Relaxed surfaces of Ag2BeSiS4 (I-4)

Miller indices refer to the conventional cell with roughly a = 5.6 Å, c = 9.8 Å. A slab's termination, or an adsorbate's site, needn't be the most stable one. Unless it was free, the lattice is the bulk crystal's, which may come from another functional.

A (110) slab (12 Ag, 6 Be, 24 S and 6 Si atoms), relaxed in r2SCAN+rVV10:
48
Lattice="7.932 0 0 0 9.5928 0 0 0 26.298" pbc="T T F"
S 5.593 1.588 7.21
S 1.549 6.159 7.373
Ag 7.056 9.448 7.819
Be 0.57 4.803 8.261
S 3.459 8.677 8.675
Si 5.966 2.433 9.064
S 0.105 3.173 9.128
Si 1.972 7.27 9.145
Ag 2.951 1.747 9.236
S 4.371 3.843 9.274
Ag 5.486 7.646 9.583
S 0.119 8.272 9.602
S 6.088 1.176 10.864
S 2.298 6.029 10.88
Ag 0.071 4.815 11.078
Be 4.005 4.777 11.096
Be 7.83 0.025 11.209
Ag 3.912 9.438 11.225
S 1.677 1.124 11.42
S 5.754 5.959 11.428
S 3.73 3.55 12.819
S 7.654 8.448 12.962
Si 1.97 2.375 13.105
Ag 6.018 2.365 13.14
Ag 1.914 7.161 13.158
Si 5.962 7.172 13.193
S 0.278 3.652 13.336
S 4.202 8.347 13.479
S 2.178 1.163 14.87
S 6.255 5.92 14.878
Ag 4.02 4.642 15.073
Be 0.102 4.822 15.089
Ag 7.861 0.019 15.22
Be 3.927 9.574 15.202
S 5.634 1.233 15.418
S 1.844 5.972 15.434
Ag 2.446 2.85 16.715
S 7.813 3.476 16.696
S 3.561 8.639 17.024
Ag 4.981 6.543 17.062
Si 5.96 2.474 17.153
Si 1.966 7.229 17.234
S 7.827 7.97 17.17
S 4.473 3.881 17.623
Be 7.362 0.006 18.037
Ag 0.876 4.651 18.479
S 6.383 1.362 18.925
S 2.34 6.384 19.088

A (110) slab (20 Ag, 10 Be, 40 S and 10 Si atoms), relaxed in r2SCAN+rVV10 with the first 28 atoms held:
80
Lattice="7.932 0 0 0 9.5928 0 0 0 34.23" pbc="T T F"
S 0.249 3.617 13.401
S 4.215 8.413 13.401
S 2.235 1.18 14.883
S 6.201 5.976 14.883
Ag 0 0 15.132
Be 3.966 0 15.132
Be 0 4.796 15.132
Ag 3.966 4.796 15.132
S 5.697 1.18 15.381
S 1.731 5.976 15.381
S 7.683 3.617 16.863
S 3.717 8.413 16.863
Ag 1.983 2.398 17.115
Si 5.949 2.398 17.115
Si 1.983 7.195 17.115
Ag 5.949 7.195 17.115
S 4.215 3.617 17.367
S 0.249 8.413 17.367
S 6.201 1.18 18.849
S 2.235 5.976 18.849
Be 0 0 19.098
Ag 3.966 0 19.098
Ag 0 4.796 19.098
Be 3.966 4.796 19.098
S 1.731 1.18 19.347
S 5.697 5.976 19.347
S 3.717 3.617 20.829
S 7.683 8.413 20.829
S 5.617 1.601 7.192
S 1.547 6.172 7.322
Ag 7.092 9.47 7.799
Be 0.549 4.821 8.178
S 3.52 8.616 8.639
Si 5.968 2.429 9.044
Si 2.014 7.255 9.11
S 0.085 3.253 9.151
S 4.438 3.919 9.248
Ag 2.658 2.273 9.53
Ag 5.56 7.6 9.522
S 0.163 8.287 9.572
S 6.097 1.197 10.85
S 2.302 6.009 10.85
Ag 3.909 9.463 11.045
Be 4.024 4.804 11.099
Be 7.831 0.028 11.185
Ag 0.079 4.833 11.181
S 5.765 5.968 11.437
S 1.691 1.102 11.486
S 3.718 3.617 12.851
S 7.673 8.436 12.924
Ag 5.956 2.379 13.117
Ag 1.969 7.176 13.111
Si 1.989 2.401 13.155
Si 5.956 7.207 13.17
Si 1.976 2.411 21.06
Ag 5.963 2.38 21.119
Ag 1.976 7.175 21.113
Si 5.943 7.197 21.075
S 0.259 3.64 21.306
S 4.214 8.413 21.379
S 6.241 5.898 22.744
S 2.167 1.172 22.793
Ag 7.853 0.037 23.049
Be 0.101 4.824 23.045
Be 3.908 0.007 23.131
Ag 4.023 4.666 23.185
S 5.63 1.213 23.38
S 1.835 5.994 23.38
Ag 2.372 2.803 24.708
S 7.769 3.49 24.658
Ag 5.274 7.069 24.701
S 3.494 8.715 24.982
Si 5.918 2.458 25.12
S 7.847 8.05 25.079
Si 1.964 7.225 25.186
S 4.412 3.82 25.592
Be 7.383 0.024 26.052
Ag 0.84 4.673 26.431
S 6.385 1.376 26.908
S 2.315 6.397 27.038
